Relaxed surfaces of FeSnB2O6 (R-3)

Miller indices refer to the conventional cell with roughly a = 4.8 Å, c = 15.1 Å. A slab's termination, or an adsorbate's site, needn't be the most stable one. Unless it was free, the lattice is the bulk crystal's, which may come from another functional.

A (10-14) slab with H2O added as an adsorbate (16 B, 8 Fe, 2 H, 49 O and 8 Sn atoms), relaxed in r2SCAN+U with the first 24 atoms held:
83
Lattice="4.7108 7.4789 0 -4.7503 7.4789 0 0 0 24.3418" pbc="T T F"
O 0.748 3.041 5.939
O 0.728 10.52 5.939
O -0.823 6.747 5.978
O 3.907 6.747 5.977
B -0.126 0.214 6.606
B -0.146 7.693 6.606
O -3.469 7.781 6.585
O 1.262 7.781 6.585
O -1.386 3.844 6.659
B -0.002 3.887 6.699
O -1.406 11.323 6.659
B -0.022 11.366 6.699
Fe -2.372 5.864 6.766
Fe 2.358 5.864 6.767
Sn -2.508 9.576 6.867
Sn 2.222 9.576 6.867
O -0.792 8.659 7.429
O 3.939 8.658 7.428
O 0.641 4.798 7.55
O 0.621 12.277 7.549
O -1.71 6.097 8.795
O 3.021 6.097 8.795
O -3.131 9.86 8.774
O 1.6 9.861 8.774
Fe -0.085 1.371 9.522
O -1.054 3.322 9.507
Sn -0.041 5.127 9.485
O -3.801 6.948 9.525
O 0.933 6.949 9.523
Fe -0.108 8.842 9.507
B -2.447 10.784 9.544
O -1.074 10.799 9.509
B 2.285 10.786 9.538
Sn -0.066 12.605 9.488
B -2.426 6.966 9.582
B 2.307 6.968 9.582
O 1.599 4.188 10.314
O 1.58 11.67 10.305
O -1.771 7.87 10.387
O 2.966 7.869 10.387
O -0.693 5.456 11.442
O 0.661 9.125 11.524
O -0.729 12.922 11.451
O 0.683 1.669 11.555
O -1.398 2.521 12.34
B -0.022 2.544 12.344
Fe -2.353 4.474 12.311
Fe 2.346 4.466 12.348
O -3.405 6.372 12.303
B -0.04 6.352 12.254
O 1.334 6.377 12.317
Sn -2.429 8.192 12.345
Sn 2.31 8.196 12.345
O -1.414 9.995 12.335
B -0.043 10.009 12.293
B -0.069 13.826 12.25
O -0.76 7.221 13.042
O 3.97 7.22 13.04
O 0.655 3.449 13.133
O 0.648 10.93 13.059
O -1.664 4.69 14.335
O -3.068 8.481 14.304
O 1.611 8.528 14.288
O -1.681 12.147 14.417
Fe -0.084 7.442 15.047
Sn 0.028 11.217 14.954
Sn 0.029 3.761 15.087
Fe 4.643 7.468 15.055
B -2.439 9.418 15.138
B 2.285 9.418 15.126
O -1.053 1.97 15.158
B -2.317 5.615 15.163
O 1.027 5.563 15.25
B 2.427 5.642 15.236
O -1.046 9.458 15.175
O 0.995 13.013 15.233
O 1.568 2.776 15.895
O -1.614 6.495 15.9
O 3.116 6.579 15.872
O 1.558 10.293 15.906
H -1.721 3.684 17.009
O -0.868 4.168 17.047
H -1.102 5.131 16.978

A (10-14) slab with H2O added as an adsorbate (16 B, 8 Fe, 2 H, 49 O and 8 Sn atoms), relaxed in r2SCAN+U with the first 24 atoms held:
83
Lattice="4.7108 7.4789 0 -4.7503 7.4789 0 0 0 24.3418" pbc="T T F"
O 0.748 3.041 5.939
O 0.728 10.52 5.939
O -0.823 6.747 5.978
O 3.907 6.747 5.977
B -0.126 0.214 6.606
B -0.146 7.693 6.606
O -3.469 7.781 6.585
O 1.262 7.781 6.585
O -1.386 3.844 6.659
B -0.002 3.887 6.699
O -1.406 11.323 6.659
B -0.022 11.366 6.699
Fe -2.372 5.864 6.766
Fe 2.358 5.864 6.767
Sn -2.508 9.576 6.867
Sn 2.222 9.576 6.867
O -0.792 8.659 7.429
O 3.939 8.658 7.428
O 0.641 4.798 7.55
O 0.621 12.277 7.549
O -1.71 6.097 8.795
O 3.021 6.097 8.795
O -3.131 9.86 8.774
O 1.6 9.861 8.774
Fe -0.08 1.38 9.531
O -1.053 3.323 9.504
Sn -0.039 5.128 9.485
O -3.804 6.949 9.527
O 0.934 6.952 9.518
Fe -0.109 8.842 9.504
B -2.447 10.783 9.547
O -1.075 10.797 9.511
B 2.286 10.788 9.535
Sn -0.067 12.604 9.489
B -2.428 6.964 9.582
B 2.308 6.971 9.577
O 1.597 4.185 10.318
O 1.581 11.673 10.301
O -1.774 7.868 10.388
O 2.97 7.875 10.377
O -0.687 5.455 11.439
O 0.657 9.128 11.514
O -0.741 12.912 11.451
O 0.685 1.688 11.588
B -0.034 6.352 12.247
B -0.075 13.815 12.246
O -1.396 2.539 12.345
Fe -2.351 4.471 12.309
O -3.409 6.358 12.291
O 1.338 6.388 12.301
Sn -2.436 8.179 12.343
Sn 2.32 8.207 12.326
O -1.42 9.98 12.347
B -0.05 10.006 12.285
B -0.019 2.561 12.393
Fe 2.321 4.456 12.366
O -0.765 7.205 13.045
O 3.972 7.218 13.032
O 0.633 10.937 13.044
O 0.649 3.449 13.204
O -1.659 4.714 14.34
O -3.044 8.41 14.324
O 1.644 8.554 14.25
O -1.685 12.146 14.432
Sn 0.011 11.19 14.939
Fe -0.006 7.461 15.001
Fe 4.626 7.501 15.049
B -2.413 9.365 15.136
B 2.297 9.441 15.11
O -1.044 1.978 15.173
Sn 0.035 3.773 15.21
B -2.368 5.545 15.159
O 1.029 5.637 15.184
B 2.432 5.678 15.219
O -1.012 9.379 15.159
O 0.974 13.005 15.217
O 1.631 2.75 15.877
O 3.122 6.6 15.868
O 1.543 10.303 15.869
O -1.651 6.446 15.991
H -1.211 5.806 16.644
O -0.615 4.344 17.031
H -1.271 3.723 17.365

A (10-14) slab with NH3 added as an adsorbate (16 B, 8 Fe, 3 H, 1 N, 48 O and 8 Sn atoms), relaxed in r2SCAN+U with the first 24 atoms held:
84
Lattice="4.7108 7.4789 0 -4.7503 7.4789 0 0 0 24.3418" pbc="T T F"
O 0.748 3.041 5.939
O 0.728 10.52 5.939
O -0.823 6.747 5.978
O 3.907 6.747 5.977
B -0.126 0.214 6.606
B -0.146 7.693 6.606
O -3.469 7.781 6.585
O 1.262 7.781 6.585
O -1.386 3.844 6.659
B -0.002 3.887 6.699
O -1.406 11.323 6.659
B -0.022 11.366 6.699
Fe -2.372 5.864 6.766
Fe 2.358 5.864 6.767
Sn -2.508 9.576 6.867
Sn 2.222 9.576 6.867
O -0.792 8.659 7.429
O 3.939 8.658 7.428
O 0.641 4.798 7.55
O 0.621 12.277 7.549
O -1.71 6.097 8.795
O 3.021 6.097 8.795
O -3.131 9.86 8.774
O 1.6 9.861 8.774
Fe -0.091 1.361 9.507
O -1.055 3.322 9.508
Sn -0.043 5.128 9.485
O -3.799 6.947 9.524
O 0.932 6.947 9.524
Fe -0.105 8.842 9.512
B -2.445 10.785 9.54
O -1.073 10.801 9.51
B 2.284 10.785 9.54
Sn -0.065 12.609 9.491
B -2.424 6.967 9.583
B 2.306 6.967 9.586
O 1.6 4.191 10.307
O 1.577 11.668 10.309
O -1.767 7.868 10.389
O 2.963 7.865 10.393
O -0.703 5.455 11.445
O 0.677 1.644 11.516
O 0.67 9.117 11.534
O -0.721 12.942 11.459
O -1.397 2.515 12.331
B -0.026 2.529 12.282
Fe -2.368 4.48 12.314
Fe 2.374 4.479 12.317
O -3.401 6.374 12.323
B -0.046 6.353 12.253
O 1.328 6.372 12.315
Sn -2.431 8.192 12.348
O -1.41 9.995 12.325
B -0.039 10.004 12.293
B -0.068 13.839 12.28
Sn 2.317 8.182 12.365
O 0.662 3.459 13.04
O -0.763 7.218 13.047
O 3.973 7.221 13.08
O 0.645 10.931 13.061
O -3.099 8.547 14.269
O 1.615 8.518 14.303
O -1.687 4.665 14.381
O -1.709 12.135 14.395
Sn 0.026 3.737 14.935
Sn 0.009 11.221 14.957
Fe -0.101 7.44 15.056
B 2.247 9.44 15.149
B -2.465 9.45 15.115
O -1.082 2.019 15.192
O 0.971 5.525 15.222
B -2.33 5.599 15.23
B 2.381 5.599 15.234
Fe 4.625 7.473 15.232
O -1.082 9.473 15.196
O 0.982 12.987 15.273
O 1.539 2.826 15.88
O -1.637 6.525 15.893
O 3.038 6.512 15.92
O 1.492 10.278 15.913
H -3.032 7.367 17.146
N -3.975 7.754 17.202
H -3.921 8.709 17.533
H -4.516 7.206 17.859

A (10-14) slab with NH3 added as an adsorbate (16 B, 8 Fe, 3 H, 1 N, 48 O and 8 Sn atoms), relaxed in r2SCAN+U with the first 24 atoms held:
84
Lattice="4.7108 7.4789 0 -4.7503 7.4789 0 0 0 24.3418" pbc="T T F"
O 0.748 3.041 5.939
O 0.728 10.52 5.939
O -0.823 6.747 5.978
O 3.907 6.747 5.977
B -0.126 0.214 6.606
B -0.146 7.693 6.606
O -3.469 7.781 6.585
O 1.262 7.781 6.585
O -1.386 3.844 6.659
B -0.002 3.887 6.699
O -1.406 11.323 6.659
B -0.022 11.366 6.699
Fe -2.372 5.864 6.766
Fe 2.358 5.864 6.767
Sn -2.508 9.576 6.867
Sn 2.222 9.576 6.867
O -0.792 8.659 7.429
O 3.939 8.658 7.428
O 0.641 4.798 7.55
O 0.621 12.277 7.549
O -1.71 6.097 8.795
O 3.021 6.097 8.795
O -3.131 9.86 8.774
O 1.6 9.861 8.774
Fe -0.085 1.373 9.523
O -1.054 3.321 9.506
Sn -0.041 5.126 9.485
O -3.802 6.948 9.527
O 0.932 6.949 9.523
Fe -0.108 8.842 9.505
B -2.446 10.784 9.544
O -1.074 10.799 9.508
B 2.285 10.786 9.539
Sn -0.065 12.605 9.488
B -2.427 6.966 9.582
B 2.307 6.968 9.581
O 1.599 4.187 10.314
O 1.581 11.67 10.306
O -1.771 7.87 10.386
O 2.966 7.869 10.386
O -0.693 5.451 11.442
O 0.661 9.128 11.521
O -0.728 12.921 11.451
O 0.681 1.674 11.56
B -0.04 6.351 12.249
O -1.4 2.523 12.344
Fe -2.351 4.477 12.321
O -3.405 6.372 12.308
O 1.334 6.375 12.311
Sn -2.43 8.195 12.344
Sn 2.309 8.196 12.34
O -1.413 9.999 12.333
B -0.043 10.011 12.29
B -0.069 13.824 12.25
B -0.024 2.547 12.353
Fe 2.343 4.465 12.352
O -0.76 7.222 13.033
O 3.968 7.218 13.04
O 0.65 3.45 13.147
O 0.651 10.931 13.057
O -3.073 8.49 14.298
O 1.61 8.515 14.28
O -1.671 4.689 14.365
O -1.674 12.149 14.418
Fe -0.086 7.443 15.032
Fe 4.647 7.461 15.048
Sn 0.037 11.216 14.952
Sn 0.017 3.763 15.102
B -2.439 9.415 15.14
B 2.281 9.404 15.124
O -1.057 1.953 15.156
B -2.315 5.626 15.192
O 1.038 5.568 15.246
B 2.435 5.643 15.237
O -1.049 9.463 15.171
O 0.993 13.012 15.265
O 1.565 2.761 15.913
O -1.623 6.539 15.885
O 3.126 6.569 15.891
O 1.544 10.268 15.904
H -1.635 3.613 17.224
N -0.751 4.119 17.154
H -0.934 5.12 17.248
H -0.099 3.791 17.856

A (10-14) slab (16 B, 8 Fe, 48 O and 8 Sn atoms), relaxed in r2SCAN+U with the first 24 atoms held:
80
Lattice="4.7108 7.4789 0 -4.7503 7.4789 0 0 0 24.3418" pbc="T T F"
O 0.748 3.041 5.939
O 0.728 10.52 5.939
O -0.823 6.747 5.978
O 3.907 6.747 5.977
B -0.126 0.214 6.606
B -0.146 7.693 6.606
O -3.469 7.781 6.585
O 1.262 7.781 6.585
O -1.386 3.844 6.659
B -0.002 3.887 6.699
O -1.406 11.323 6.659
B -0.022 11.366 6.699
Fe -2.372 5.864 6.766
Fe 2.358 5.864 6.767
Sn -2.508 9.576 6.867
Sn 2.222 9.576 6.867
O -0.792 8.659 7.429
O 3.939 8.658 7.428
O 0.641 4.798 7.55
O 0.621 12.277 7.549
O -1.71 6.097 8.795
O 3.021 6.097 8.795
O -3.131 9.86 8.774
O 1.6 9.861 8.774
Fe -0.088 1.363 9.51
O -1.054 3.321 9.508
Sn -0.043 5.126 9.487
O -3.799 6.947 9.524
O 0.931 6.947 9.525
Fe -0.108 8.842 9.51
B -2.446 10.785 9.541
O -1.074 10.8 9.508
B 2.285 10.785 9.541
Sn -0.063 12.605 9.486
B -2.425 6.967 9.583
B 2.306 6.967 9.583
O 1.6 4.19 10.31
O 1.58 11.669 10.31
O -1.768 7.868 10.389
O 2.962 7.868 10.389
O -0.7 5.452 11.449
O -0.72 12.931 11.449
O 0.681 1.651 11.529
O 0.662 9.13 11.529
O -1.395 2.52 12.332
B -0.023 2.535 12.298
Fe -2.36 4.478 12.33
Fe 2.37 4.478 12.329
O -3.4 6.373 12.314
B -0.044 6.353 12.255
O 1.331 6.373 12.314
O -1.415 9.999 12.331
B -0.042 10.014 12.298
B -0.064 13.832 12.254
Sn -2.425 8.194 12.351
Sn 2.305 8.193 12.352
O -0.758 7.223 13.043
O 3.972 7.223 13.043
O 0.662 3.459 13.065
O 0.643 10.938 13.065
O -3.109 8.521 14.289
O 1.621 8.521 14.288
O -1.677 4.661 14.413
O -1.696 12.14 14.412
Sn 0.041 3.743 14.973
Sn 0.022 11.222 14.973
Fe -0.097 7.455 15.07
Fe 4.634 7.455 15.07
B -2.466 9.432 15.139
B 2.264 9.432 15.14
O -1.063 1.996 15.179
B -2.323 5.627 15.235
B 2.408 5.627 15.233
O -1.082 9.475 15.178
O 1.001 5.538 15.254
O 0.981 13.017 15.255
O 1.534 2.798 15.901
O -1.645 6.575 15.862
O 3.085 6.575 15.86
O 1.514 10.276 15.902
